Relaxed point defects in Cd4SSeTe2 (Pm)

Each is one defect in a periodic cell, named by the atoms that it adds and removes. Nearby atoms may have rearranged, and its site needn't be the most stable one. Unless it was free, the lattice is the bulk crystal's, which may come from another functional.

One S vacancy (Cd24S5Se6Te12, charge -2), loosely relaxed in r2SCAN+rVV10:
47
Lattice="-7.6494 0 7.2285 7.6436 0 7.2358 0 13.234 0" pbc="T T T"
Cd 0.004 13.202 0.046
Cd 0.005 4.296 0.065
S -0.122 8.833 2.503
S 0.085 4.352 2.618
S -0.014 13.192 2.584
Cd -1.176 6.571 3.24
Cd 2.635 4.27 3.276
Cd 2.357 8.807 3.265
Cd -1.404 11.02 3.322
Cd 2.458 13.225 3.433
Cd -1.088 2.144 3.492
Te -5.152 13.218 6.01
Te -5.086 4.321 6.135
Te 2.528 4.37 6.117
Te -1.257 6.554 6.087
Te -5.163 8.805 6.068
Te 2.514 8.848 6.1
Te -1.219 11.117 6.122
Te 6.425 6.565 6.159
Te 2.216 13.232 6.326
Te -1.148 1.931 6.374
Cd -3.846 6.6 7.14
Cd 3.811 6.614 7.127
Cd -3.819 11.02 7.119
Cd 3.848 11.122 7.126
Cd 3.829 2.109 7.155
Cd -0.063 8.828 7.217
Cd 7.551 8.921 7.179
Cd -3.794 2.087 7.26
Cd -0.037 4.323 7.255
Cd -0.118 13.024 8.258
Se 4.031 2.358 9.802
S 0.092 4.532 9.79
Se -3.836 6.604 9.792
Se 3.86 6.735 9.777
S -0.036 8.776 9.76
Se -3.954 11.003 9.779
Se 3.671 11.263 9.774
Se -3.61 2.063 9.905
Cd -1.18 11.208 10.091
Cd 2.026 0.596 10.425
Cd -0.492 2.022 10.449
Cd 2.452 8.983 10.446
Cd 2.569 4.506 10.507
Cd -1.211 6.629 10.537
Te -1.291 11.097 13.135
Te -1.261 2.152 13.27

One S vacancy (Cd24S5Se6Te12, charge -1, atomic moments summing to 0.5 μB), relaxed in r2SCAN+rVV10:
47
Lattice="-7.6494 0 7.2285 7.6436 0 7.2358 0 13.234 0" pbc="T T T"
Cd -0.007 4.322 0.037
Cd 0.017 13.162 0.048
S 0.001 4.364 2.592
S -0.08 8.865 2.565
S -0.012 13.216 2.585
Cd -1.201 6.607 3.244
Cd 2.515 4.372 3.272
Cd 2.426 8.838 3.261
Cd -1.157 2.156 3.471
Cd -1.245 11.061 3.465
Cd 2.435 13.196 3.468
Te -5.175 13.225 5.949
Te -5.103 4.369 6.108
Te 2.545 4.378 6.103
Te -1.243 6.606 6.084
Te 6.44 6.594 6.145
Te -5.136 8.828 6.094
Te 2.529 8.851 6.093
Te 2.27 0 6.321
Te -1.151 11.235 6.304
Te -1.128 1.955 6.355
Cd -3.794 2.123 7.12
Cd 3.862 2.126 7.123
Cd -3.822 6.613 7.145
Cd 3.831 6.626 7.115
Cd -3.81 11.065 7.097
Cd 3.864 11.103 7.119
Cd -0.029 4.359 7.209
Cd -0.036 8.855 7.225
Cd 7.591 8.907 7.242
Cd 0.008 13.22 8.358
Se -3.8 2.116 9.798
Se 3.932 2.234 9.792
S 0.027 4.442 9.769
Se -3.819 6.619 9.791
Se 3.832 6.643 9.769
S -0.017 8.812 9.778
Se -3.892 11.051 9.768
Se 3.829 11.093 9.792
Cd -1.172 11.176 10.224
Cd 2.291 0.118 10.303
Cd -1.13 2.207 10.393
Cd 2.52 4.41 10.497
Cd -1.198 6.631 10.526
Cd 2.472 8.872 10.484
Te -1.223 2.126 13.25
Te -1.266 11.065 13.168

One S vacancy (Cd24S5Se6Te12, charge -3, atomic moments summing to 0.5 μB), relaxed in r2SCAN+rVV10:
47
Lattice="-7.6494 0 7.2285 7.6436 0 7.2358 0 13.234 0" pbc="T T T"
Cd -0.027 4.304 0.026
Cd 0.006 13.198 0.021
S -0.014 4.387 2.58
S -0.078 8.826 2.553
S -0.026 13.214 2.561
Cd 2.495 4.361 3.259
Cd -1.212 6.602 3.252
Cd 2.418 8.84 3.253
Cd 2.422 13.207 3.45
Cd -1.16 2.167 3.464
Cd -1.23 11.031 3.46
Te -5.158 13.229 5.959
Te -5.101 4.359 6.116
Te 2.54 4.38 6.112
Te -1.235 6.608 6.108
Te 6.437 6.603 6.144
Te -5.129 8.836 6.094
Te 2.526 8.87 6.108
Te 2.245 0.01 6.304
Te -1.133 1.965 6.318
Te -1.148 11.248 6.277
Cd 3.862 2.108 7.139
Cd 3.824 6.632 7.121
Cd -3.795 11.078 7.132
Cd 3.86 11.145 7.145
Cd -3.781 2.109 7.173
Cd -0.032 4.337 7.245
Cd -3.83 6.609 7.154
Cd -0.047 8.887 7.248
Cd 7.584 8.932 7.234
Cd 0.001 13.227 8.511
Se -3.836 2.137 9.834
Se 3.95 2.24 9.802
S 0.041 4.472 9.79
Se -3.82 6.614 9.802
Se 3.829 6.639 9.779
S -0.011 8.777 9.791
Se -3.909 11.036 9.794
Se 3.869 11.08 9.807
Cd -1.111 11.237 10.148
Cd 2.216 0.121 10.269
Cd -0.987 2.034 10.26
Cd 2.516 4.393 10.482
Cd -1.179 6.614 10.507
Cd 2.474 8.891 10.459
Te -1.251 2.148 13.212
Te -1.282 11.073 13.162

One Se vacancy (Cd24S6Se5Te12, charge +2), relaxed in r2SCAN+rVV10:
47
Lattice="-7.6494 0 7.2285 7.6436 0 7.2358 0 13.234 0" pbc="T T T"
Cd -0.059 4.439 0.063
Cd -0.002 8.83 0.088
Cd -0.058 13.228 0.062
S -0.137 4.45 2.587
S 0.012 8.816 2.608
S -0.143 13.181 2.586
Cd -1.291 6.695 3.306
Cd 2.51 8.813 3.276
Cd -1.296 10.934 3.303
Cd -1.208 2.199 3.361
Cd 2.111 4.999 3.501
Cd 2.105 12.627 3.498
Te 2.548 0.002 6.14
Te 6.391 2.218 6.142
Te 2.555 4.409 6.146
Te -5.19 4.505 6.114
Te -1.24 6.63 6.117
Te -5.158 8.827 6.114
Te 2.477 8.825 6.078
Te -1.239 11.018 6.115
Te -5.184 13.15 6.122
Te -1.105 2.206 6.18
Te 6.39 6.645 6.161
Te 6.389 11.015 6.163
Cd -3.797 2.215 6.396
Cd -3.792 6.67 7.135
Cd -3.788 10.981 7.137
Cd 3.818 10.977 7.15
Cd 3.831 2.203 7.194
Cd 3.822 6.674 7.151
Cd 0.018 4.489 7.296
Cd -0.018 8.826 7.291
Cd 0.018 13.157 7.299
Se 3.835 2.2 9.834
S 0.067 4.472 9.821
Se -3.767 6.632 9.771
Se 3.814 6.689 9.776
S -0.052 8.819 9.812
Se 3.81 10.948 9.775
Se -3.768 10.996 9.772
S 0.065 13.162 9.823
Cd 2.565 4.494 10.513
Cd 2.562 13.141 10.52
Cd -1.181 6.641 10.614
Cd 2.402 8.817 10.554
Cd -1.184 10.993 10.616
Cd -0.456 2.201 10.732

One Se vacancy (Cd24S6Se5Te12, charge -2), relaxed in r2SCAN+rVV10:
47
Lattice="-7.6494 0 7.2285 7.6436 0 7.2358 0 13.234 0" pbc="T T T"
Cd 0.041 8.813 0.045
S -0.172 4.389 2.496
S -0.19 13.222 2.477
S 0.049 8.817 2.589
Cd 2.222 0.789 3.147
Cd 2.263 3.652 3.172
Cd 2.62 8.828 3.247
Cd -1.199 6.628 3.292
Cd -1.23 10.999 3.285
Cd -1.286 2.185 3.353
Te 2.543 0.012 5.954
Te 2.561 4.374 5.974
Te -1.246 6.571 6.14
Te -5.06 8.83 6.114
Te 2.564 8.808 6.117
Te -1.241 11.064 6.135
Te -1.357 2.201 6.158
Te -4.945 0.271 6.364
Te -4.947 4.166 6.356
Cd 3.852 2.179 7.141
Cd 3.87 6.553 7.128
Cd 3.845 11.079 7.133
Cd -3.849 6.563 7.227
Cd -0.009 8.818 7.234
Cd -3.843 11.104 7.215
Cd 0.078 0.071 7.267
Cd 0.078 4.334 7.262
Cd -3.536 2.286 8.304
Se 3.773 2.192 9.783
S 0.114 4.484 9.818
Se 3.821 6.597 9.804
S -0.052 8.824 9.789
Se 3.784 11.05 9.804
S 0.077 13.192 9.823
Se -3.894 6.444 9.866
Se -3.898 11.198 9.854
Cd -1.427 2.249 10.133
Cd -1.274 6.592 10.455
Cd 2.442 8.818 10.498
Cd -1.283 11.063 10.453
Cd 2.481 0.02 10.749
Cd 2.526 4.388 10.721
Te -1.296 2.191 13.108
Te -1.181 6.593 13.328
Te -1.205 11.02 13.328
Cd 0.03 0.07 14.385
Cd 0.026 4.295 14.403

One Se vacancy (Cd24S6Se5Te12, charge -1, atomic moments summing to 0.5 μB), loosely relaxed in r2SCAN+rVV10:
47
Lattice="-7.6494 0 7.2285 7.6436 0 7.2358 0 13.234 0" pbc="T T T"
Cd -0.005 8.814 0.023
S -0.11 0.034 2.549
S -0.038 4.32 2.567
S 0.011 8.816 2.57
Cd 2.467 0.416 3.019
Cd 2.534 4.063 3.09
Cd -1.163 6.576 3.283
Cd 2.527 8.831 3.283
Cd -1.228 11.032 3.279
Cd -1.263 2.18 3.487
Te 2.515 0.06 5.912
Te 2.547 4.312 5.957
Te -1.241 6.578 6.128
Te 6.432 6.57 6.119
Te -5.107 8.82 6.085
Te 2.562 8.802 6.129
Te 6.413 11.044 6.117
Te -1.245 11.063 6.126
Te -5.005 0.238 6.343
Te -1.5 2.205 6.33
Te -5.004 4.159 6.346
Cd 3.825 6.508 7.119
Cd -3.856 6.56 7.134
Cd -3.854 11.075 7.148
Cd 3.795 11.119 7.105
Cd 0.057 0.077 7.24
Cd 3.855 2.158 7.172
Cd 0.054 4.334 7.231
Cd 7.634 4.295 7.231
Cd -0.014 8.825 7.234
Cd -3.785 2.229 8.331
S 0.048 0.01 9.806
Se 3.821 2.201 9.805
S 0.116 4.469 9.796
Se -3.848 6.503 9.804
Se 3.847 6.579 9.789
S -0.043 8.836 9.79
Se 3.783 11.08 9.779
Se -3.871 11.155 9.811
Cd -1.383 2.28 10.194
Cd -1.213 6.593 10.488
Cd 2.475 8.819 10.469
Cd -1.237 11.078 10.487
Cd 2.473 0.042 10.733
Cd 2.534 4.387 10.723
Te -1.311 2.193 13.138
Cd -0.014 0.076 14.448

One Te vacancy (Cd24S6Se6Te11, charge +2), relaxed in r2SCAN+rVV10:
47
Lattice="-7.6494 0 7.2285 7.6436 0 7.2358 0 13.234 0" pbc="T T T"
Cd -0.014 4.417 0.026
Cd 0.019 0.009 0.092
S -0.033 4.415 2.561
S -0.035 8.815 2.559
S 0.014 13.232 2.634
Cd 2.536 13.229 2.682
Cd 2.449 4.43 3.219
Cd 2.446 8.794 3.221
Cd -1.173 2.226 3.286
Cd -1.246 6.615 3.258
Cd -1.171 11.003 3.29
Te -1.12 2.25 6.112
Te 6.387 2.161 6.131
Te -5.133 4.422 6.135
Te 2.425 4.366 6.056
Te -1.278 6.611 6.086
Te -5.143 8.812 6.132
Te 2.424 8.865 6.058
Te -1.13 10.981 6.115
Te 6.37 11.098 6.129
Te -5.087 0.005 6.159
Te 6.357 6.626 6.164
Cd -3.732 2.257 7.094
Cd 3.743 6.616 7.078
Cd -3.743 10.978 7.095
Cd -3.819 6.622 7.187
Cd 7.615 8.846 7.258
Cd 4.018 2.623 7.367
Cd -0.036 4.499 7.374
Cd -0.042 8.73 7.37
Cd 4.011 10.608 7.368
Cd -0.437 13.232 7.456
Se 3.813 6.614 9.731
Se -3.785 2.237 9.774
Se -3.811 6.615 9.817
Se -3.786 10.988 9.775
Se 3.832 2.205 9.898
S -0.014 4.425 9.874
S -0.018 8.799 9.871
Se 3.833 11.018 9.898
S -0.018 13.229 9.892
Cd -1.202 2.238 10.544
Cd -1.202 10.984 10.543
Cd 2.473 4.464 10.575
Cd -1.231 6.611 10.595
Cd 2.469 8.761 10.572
Cd 2.474 13.228 10.566

One Cd vacancy (Cd23S6Se6Te12, charge -2), relaxed in r2SCAN+rVV10:
47
Lattice="-7.6494 0 7.2285 7.6436 0 7.2358 0 13.234 0" pbc="T T T"
Cd -0.021 8.828 0.046
S -0.061 0.001 2.577
S -0.061 4.404 2.578
S 0.018 8.821 2.593
Cd 2.449 0.095 3.264
Cd 2.45 4.309 3.262
Cd -1.201 6.621 3.301
Cd 2.523 8.819 3.29
Cd -1.204 11.019 3.3
Cd -1.255 2.202 3.37
Te -5.152 0.017 6.131
Te 2.503 0.047 6.114
Te -5.154 4.406 6.132
Te 2.507 4.377 6.115
Te -1.251 6.603 6.131
Te -5.115 8.829 6.132
Te 2.512 8.829 6.127
Te -1.25 11.06 6.13
Te -1.267 2.218 6.188
Te 6.419 6.597 6.157
Te 6.419 11.056 6.155
Cd 3.822 6.587 7.134
Cd 3.822 11.072 7.134
Cd 3.99 2.211 7.157
Cd -3.831 6.589 7.193
Cd -3.828 11.068 7.194
Cd 7.549 0.175 7.258
Cd -3.85 2.212 7.273
Cd 7.548 4.246 7.259
Cd -0.032 8.832 7.28
Cd 0.01 0.019 7.375
Cd 0.016 4.416 7.377
Se 3.807 2.202 9.813
Se -3.815 6.59 9.836
Se 3.857 6.628 9.791
S -0.01 8.82 9.82
Se 3.855 11.008 9.79
Se -3.815 11.05 9.836
S 0.011 13.161 9.849
Se -3.787 2.203 9.864
S 0.012 4.481 9.851
Cd 2.426 4.436 10.525
Cd -1.156 6.587 10.53
Cd 2.481 8.816 10.529
Cd -1.155 11.054 10.527
Cd 2.423 13.199 10.524
Te -1.26 2.213 13.043

One interstitial S atom (Cd24S7Se6Te12, charge -2), relaxed in r2SCAN+rVV10:
49
Lattice="-7.6494 0 7.2285 7.6436 0 7.2358 0 13.234 0" pbc="T T T"
Cd -0.054 8.823 0.117
S 0.138 4.483 2.512
S 0.142 13.143 2.509
S -0.188 8.819 2.64
Cd 2.613 -0.001 3.268
Cd -0.793 2.192 3.296
Cd 2.61 4.402 3.273
Cd -1.308 6.53 3.299
Cd 2.273 8.823 3.333
Cd -1.314 11.1 3.297
Te -5.162 0.022 5.996
Te 6.314 2.205 6.025
Te -5.164 4.398 6.001
Te 2.491 0.021 6.075
Te -1.246 2.214 6.097
Te 2.491 4.395 6.08
Te -1.23 6.515 6.118
Te -5.199 8.826 6.087
Te 2.466 8.826 6.148
Te -1.23 11.141 6.117
Te 6.324 6.64 6.21
Te 6.326 11.003 6.206
Cd -3.843 2.209 7.099
Cd -3.831 6.605 7.055
Cd -3.832 11.051 7.056
Cd 3.741 6.586 7.214
Cd -0.137 8.83 7.195
Cd 3.744 11.065 7.208
Cd 3.775 2.208 7.324
Cd 0.019 0.132 7.494
Cd 0.018 4.293 7.497
S 1.262 2.213 9.048
Se -3.699 2.204 9.745
Se -3.971 6.722 9.715
S -0.048 8.818 9.745
Se -3.958 10.918 9.714
Se 3.721 6.534 9.847
Se 3.718 11.106 9.841
Se 4.373 2.201 9.875
S -0.284 4.824 9.947
S -0.277 12.83 9.944
Cd 2.343 0.242 10.371
Cd -0.958 2.211 10.42
Cd 2.336 4.174 10.378
Cd 2.433 8.819 10.487
Cd -1.458 6.875 10.613
Cd -1.441 10.773 10.605
Cd -0.029 0.054 14.43
Cd -0.033 4.354 14.433

One interstitial S atom (Cd24S7Se6Te12, charge -1, atomic moments summing to 0.7 μB), loosely relaxed in r2SCAN+rVV10:
49
Lattice="-7.6494 0 7.2285 7.6436 0 7.2358 0 13.234 0" pbc="T T T"
Cd -0.046 8.828 0.1
S 0.07 4.449 2.529
S 0.078 13.173 2.521
S -0.179 8.819 2.622
Cd 2.569 0.012 3.248
Cd 2.562 4.393 3.251
Cd -1.303 6.551 3.298
Cd 2.281 8.828 3.329
Cd -1.308 11.081 3.299
Cd -0.832 2.186 3.371
Te -5.156 0.027 6.036
Te 6.334 2.205 6.024
Te -5.167 4.393 6.036
Te 2.508 0.009 6.06
Te 2.522 4.411 6.065
Te -1.253 6.547 6.113
Te -5.194 8.829 6.083
Te 2.46 8.827 6.14
Te -1.247 11.11 6.116
Te -1.225 2.221 6.161
Te 6.349 6.638 6.184
Te 6.341 11.01 6.18
Cd -3.839 2.214 7.129
Cd -3.85 6.611 7.072
Cd -3.842 11.042 7.076
Cd 7.608 0.048 7.208
Cd 7.601 4.359 7.218
Cd 3.772 6.612 7.188
Cd -0.118 8.826 7.222
Cd 3.762 11.049 7.185
Cd 3.796 2.204 7.258
Cd 0.043 0.053 7.426
Cd 0.06 4.385 7.425
S 1.472 2.216 9.069
Se -3.986 6.705 9.722
Se -3.965 10.939 9.725
Se -3.708 2.205 9.766
Se 3.729 6.565 9.823
S -0.085 8.811 9.768
Se 3.728 11.073 9.82
Se 4.253 2.198 9.889
S -0.273 4.735 9.907
S -0.253 12.907 9.91
Cd 2.345 0.109 10.439
Cd -0.955 2.203 10.425
Cd 2.333 4.305 10.44
Cd 2.402 8.818 10.496
Cd -1.468 6.811 10.59
Cd -1.443 10.823 10.586

One interstitial Se atom (Cd24S6Se7Te12, charge -2), relaxed in r2SCAN+rVV10:
49
Lattice="-7.6494 0 7.2285 7.6436 0 7.2358 0 13.234 0" pbc="T T T"
Cd -0.067 8.821 0.107
S 0.155 4.488 2.514
S 0.163 13.135 2.512
S -0.198 8.817 2.628
Cd -0.76 2.19 3.312
Cd 2.622 4.415 3.285
Cd -1.299 6.521 3.273
Cd 2.25 8.824 3.33
Cd -1.303 11.107 3.268
Cd 2.629 13.218 3.28
Te -5.156 0.019 6.019
Te 6.324 2.207 6.026
Te -5.158 4.403 6.023
Te 2.487 0.038 6.079
Te -1.22 2.204 6.113
Te 2.485 4.379 6.084
Te -1.254 6.547 6.092
Te -5.21 8.83 6.08
Te 2.472 8.826 6.141
Te -1.252 11.104 6.089
Te 6.32 6.635 6.208
Te 6.324 11.009 6.203
Cd -3.815 2.21 7.079
Cd -3.844 6.621 7.066
Cd -3.841 11.041 7.068
Cd 7.617 0.054 7.21
Cd 7.617 4.357 7.211
Cd 3.733 6.574 7.194
Cd -0.116 8.826 7.203
Cd 3.738 11.078 7.187
Cd 3.812 2.21 7.35
Cd -0.017 0.046 7.471
Cd -0.025 4.364 7.479
Se 1.287 2.216 9.069
Se -3.717 2.203 9.733
Se -3.981 6.737 9.718
S -0.04 8.82 9.744
Se -3.962 10.902 9.718
Se 3.73 6.551 9.831
Se 3.73 11.09 9.823
Se 4.421 2.201 9.898
S -0.313 4.852 9.938
S -0.291 12.805 9.934
Cd 2.375 0.184 10.41
Cd -1.024 2.206 10.424
Cd 2.342 4.246 10.419
Cd 2.434 8.82 10.485
Cd -1.473 6.896 10.612
Cd -1.45 10.759 10.605

One interstitial Se atom (Cd24S6Se7Te12, charge -1, atomic moments summing to 0.7 μB), loosely relaxed in r2SCAN+rVV10:
49
Lattice="-7.6494 0 7.2285 7.6436 0 7.2358 0 13.234 0" pbc="T T T"
Cd -0.059 8.822 0.097
S 0.086 4.451 2.53
S 0.099 13.16 2.524
S -0.187 8.817 2.616
Cd 2.576 4.406 3.259
Cd -1.295 6.542 3.281
Cd 2.262 8.831 3.333
Cd -1.303 11.085 3.282
Cd 2.586 13.229 3.257
Cd -0.8 2.18 3.371
Te 6.363 2.202 6.032
Te -5.149 0.021 6.055
Te 2.503 0.026 6.061
Te -5.153 4.401 6.056
Te 2.511 4.395 6.063
Te -1.27 6.563 6.096
Te -5.209 8.833 6.074
Te 2.46 8.826 6.139
Te -1.264 11.093 6.098
Te -1.204 2.214 6.164
Te 6.34 6.632 6.185
Te 6.335 11.007 6.179
Cd -3.816 2.212 7.111
Cd -3.855 6.634 7.079
Cd -3.848 11.028 7.084
Cd 7.613 0.03 7.215
Cd 7.611 4.37 7.222
Cd 3.757 6.595 7.172
Cd -0.111 8.826 7.221
Cd 3.753 11.061 7.167
Cd 3.845 2.206 7.26
Cd 0.019 0.007 7.419
Cd 0.024 4.426 7.417
Se 1.478 2.235 9.083
Se -3.998 6.721 9.723
Se -3.964 10.925 9.728
Se -3.723 2.203 9.754
Se 3.738 6.579 9.811
S -0.08 8.811 9.762
Se 3.737 11.057 9.805
Se 4.302 2.183 9.896
S -0.31 4.762 9.905
S -0.265 12.89 9.909
Cd -1.022 2.207 10.437
Cd 2.366 0.061 10.471
Cd 2.331 4.37 10.479
Cd 2.402 8.818 10.491
Cd -1.486 6.835 10.592
Cd -1.443 10.812 10.584

One interstitial Te atom (Cd24S6Se6Te13, charge -2), loosely relaxed in r2SCAN+rVV10:
49
Lattice="-7.6494 0 7.2285 7.6436 0 7.2358 0 13.234 0" pbc="T T T"
Cd -0.012 4.434 0.215
Cd -0.009 13.19 0.21
Te 1.381 2.135 1.972
S 0.023 8.808 2.511
S -0.263 4.868 2.672
S -0.405 12.715 2.665
Cd -1.11 2.174 3.198
Cd 2.493 4.332 3.246
Cd 2.479 8.798 3.263
Cd 2.279 13.145 3.291
Cd -1.416 6.892 3.364
Cd -1.468 10.659 3.408
Te -1.246 2.182 6.019
Te -5.112 0.054 6.073
Te -5.124 4.343 6.08
Te 2.544 4.404 6.065
Te 6.401 6.566 6.068
Te -5.14 8.811 6.148
Te 2.449 8.806 6.084
Te 6.402 11.05 6.074
Te 2.559 13.211 6.085
Te -1.286 6.608 6.185
Te -1.286 10.986 6.215
Cd 3.937 2.206 7.017
Cd 3.832 6.624 7.106
Cd 3.837 10.976 7.118
Cd 0.018 0.023 7.217
Cd 0.012 4.347 7.212
Cd -3.876 6.544 7.157
Cd 7.576 8.806 7.218
Cd -3.887 11.085 7.163
Cd -0.05 8.787 7.345
Cd -3.713 2.213 7.364
Se 3.923 2.189 9.693
S 0.255 4.527 9.736
Se 3.716 6.759 9.744
Se 3.681 10.85 9.749
Se -3.843 6.587 9.794
Se -3.863 11.04 9.805
S 0.211 13.118 9.752
Se -3.071 2.32 9.892
S -0.189 8.805 9.856
Cd -0.636 2.214 10.532
Cd 2.704 4.43 10.524
Cd -1.245 6.492 10.481
Cd -1.251 11.111 10.491
Cd 2.677 13.187 10.52
Cd 2.235 8.793 10.586
Te -1.113 2.196 13.342

One interstitial Te atom (Cd24S6Se6Te13, charge -1, atomic moments summing to 0.6 μB), relaxed in r2SCAN+rVV10:
49
Lattice="-7.6494 0 7.2285 7.6436 0 7.2358 0 13.234 0" pbc="T T T"
Cd 0.012 4.411 0.058
Cd 0.107 13.205 0.11
Te 2.083 2.105 2.216
S -0.355 4.698 2.538
S -0.043 8.795 2.574
S -0.281 12.842 2.58
Cd -0.967 2.15 3.021
Cd 2.434 8.852 3.289
Cd 2.101 4.646 3.424
Cd -1.418 6.802 3.394
Cd -1.449 10.773 3.389
Cd 2.164 12.904 3.513
Te -1.035 2.131 5.851
Te -5.067 0.022 6.035
Te -5.148 4.402 6.006
Te 6.381 6.579 6.069
Te 2.446 8.816 6.105
Te 6.432 11.028 6.135
Te 6.455 2.152 6.153
Te 2.481 4.427 6.177
Te -1.294 6.548 6.201
Te -5.141 8.781 6.186
Te -1.283 10.963 6.199
Te 2.551 13.131 6.252
Cd -3.602 2.251 6.879
Cd 3.844 2.202 7.082
Cd 3.833 6.644 7.125
Cd -3.872 6.52 7.229
Cd 3.892 10.902 7.208
Cd -3.874 11.044 7.172
Cd -0.093 4.284 7.338
Cd -0.052 8.751 7.337
Cd 7.59 8.771 7.275
Cd -0.042 13.212 7.283
Se -2.853 3.188 9.273
Se 3.961 2.169 9.738
S 0.228 4.44 9.833
Se 3.736 6.766 9.754
Se 3.672 10.872 9.823
Se -3.848 11.03 9.811
S 0.062 13.109 9.812
Se -3.936 6.646 9.852
S -0.19 8.731 9.853
Cd 2.694 4.424 10.436
Cd -1.302 6.422 10.481
Cd 2.571 13.215 10.453
Cd -0.904 2.126 10.588
Cd 2.231 8.772 10.63
Cd -1.255 10.98 10.558

Cd in place of one S atom (Cd25S5Se6Te12, charge -2), relaxed in r2SCAN+rVV10:
48
Lattice="-7.6494 0 7.2285 7.6436 0 7.2358 0 13.234 0" pbc="T T T"
Cd -0.027 8.812 0.164
S 0.008 4.456 2.424
S 0.02 13.218 2.536
S -0.03 8.753 2.692
Cd -1.103 2.227 3.109
Cd 2.44 4.433 3.247
Cd -1.243 6.551 3.297
Cd 2.433 8.744 3.366
Cd 2.45 13.212 3.424
Cd -1.06 11.018 3.491
Te -1.45 2.597 5.876
Te -5.189 4.431 6.051
Te 2.554 4.415 6.079
Te -1.26 6.814 6.13
Te 6.375 6.617 6.156
Te -5.147 8.874 6.195
Te 2.497 8.878 6.205
Te -5.027 13.208 6.182
Te 2.266 0.047 6.273
Te 6.287 10.965 6.281
Te -1.159 11.349 6.341
Cd 3.944 2.138 6.976
Cd -3.847 6.603 7.141
Cd -3.906 2.248 7.233
Cd 0.023 4.581 7.219
Cd 3.797 6.641 7.193
Cd -3.746 11.02 7.315
Cd 3.728 11.138 7.327
Cd -0.038 9.015 7.369
Cd -0.302 0.666 7.51
Se 3.99 2.228 9.633
S 0.044 4.413 9.743
Se -3.805 6.599 9.788
Se 3.812 6.586 9.831
Cd -1.144 2.067 9.864
Se -3.904 2.208 9.865
S 0.002 8.594 9.867
Se 4.045 10.882 9.937
Se -3.924 10.954 9.944
Cd 0.208 12.815 10.028
Cd 2.526 4.312 10.447
Cd 2.785 13.201 10.518
Cd -1.222 6.469 10.553
Cd 2.469 8.807 10.594
Cd -1.296 10.727 10.626
Te -1.204 2.072 12.983
Cd -0.123 4.27 14.333
Cd 0.013 13.219 14.432

Cd in place of one S atom (Cd25S5Se6Te12, charge -4), relaxed in r2SCAN+rVV10:
48
Lattice="-7.6494 0 7.2285 7.6436 0 7.2358 0 13.234 0" pbc="T T T"
Cd -0.019 8.894 0.025
Cd -0.005 0.029 0.098
Cd 0.02 4.54 0.137
S 0.158 8.766 2.544
S 0.046 0.036 2.633
S -0.085 4.479 2.649
Cd -1.093 10.99 2.988
Cd -1.492 2.239 3.079
Cd 2.642 13.202 3.056
Cd 2.673 9.022 3.187
Cd 2.377 4.462 3.332
Cd -1.18 6.7 3.343
Te -1.374 10.742 5.807
Te -1.238 2.124 5.907
Te 2.478 13.175 5.887
Te -5.133 4.387 6.148
Te 6.372 6.676 6.118
Te 2.538 8.802 6.067
Te -5.123 8.873 6.108
Te 6.37 11.082 6.131
Te 2.466 4.401 6.191
Te -1.246 6.514 6.186
Te -5.046 0.051 6.342
Te 6.2 2.319 6.569
Cd 3.77 11.074 7.14
Cd -0.109 12.882 7.052
Cd -3.85 6.643 7.172
Cd 3.809 6.607 7.222
Cd 0 8.797 7.241
Cd 3.5 2.06 7.341
Cd -3.635 2.278 7.285
Cd -3.722 11.033 7.293
Cd -0.1 4.206 7.354
Cd -0.205 0.55 9.493
Se -3.831 6.65 9.818
S 0.11 8.767 9.761
Se 3.92 10.982 9.753
Se 3.467 1.879 9.949
Se -3.841 2.361 9.902
S -0.027 4.599 9.857
Se 3.859 6.503 9.859
Se -3.369 11.085 9.881
Cd 2.431 4.271 10.516
Cd -1.231 6.726 10.483
Cd 2.59 8.785 10.475
Cd -0.431 11.225 10.501
Cd 2.021 12.71 10.786
Cd -1.212 2.444 10.967

Cd in place of one S atom (Cd25S5Se6Te12, charge -1, atomic moments summing to 0.5 μB), relaxed in r2SCAN+rVV10:
48
Lattice="-7.6494 0 7.2285 7.6436 0 7.2358 0 13.234 0" pbc="T T T"
Cd -0.025 8.799 0.168
S -0.017 4.433 2.425
S 0.014 13.214 2.544
S -0.006 8.77 2.694
Cd -1.138 2.212 3.133
Cd 2.423 4.425 3.245
Cd -1.228 6.554 3.299
Cd 2.467 8.76 3.356
Cd 2.457 13.221 3.418
Cd -1.072 11.018 3.497
Te -1.447 2.595 5.887
Te -5.197 4.442 6.05
Te 2.55 4.411 6.07
Te -1.265 6.815 6.12
Te 6.369 6.625 6.153
Te -5.152 8.878 6.193
Te 2.492 8.864 6.186
Te -5.056 13.208 6.197
Te 2.258 0.047 6.265
Te 6.289 10.967 6.303
Te -1.155 11.377 6.339
Cd 3.936 2.138 6.955
Cd -3.846 6.608 7.133
Cd -3.911 2.264 7.213
Cd 0.026 4.597 7.213
Cd 3.793 6.636 7.183
Cd -0.045 9.021 7.333
Cd -3.736 11.011 7.292
Cd 3.706 11.126 7.286
Cd -0.281 0.691 7.527
Se 3.939 2.196 9.629
S 0.044 4.44 9.736
Se -3.897 2.209 9.843
Se -3.817 6.593 9.781
Se 3.826 6.587 9.821
S 0.01 8.595 9.837
Cd -1.137 2.104 9.883
Se 4.029 10.866 9.904
Se -3.866 10.976 9.932
Cd 0.215 12.803 10.058
Cd 2.526 4.326 10.459
Cd -1.236 6.481 10.557
Cd 2.466 8.783 10.606
Cd 2.874 13.16 10.604
Cd -1.267 10.655 10.705
Te -1.205 2.076 12.98
Cd -0.129 4.279 14.332
Cd -0.018 0.002 14.445
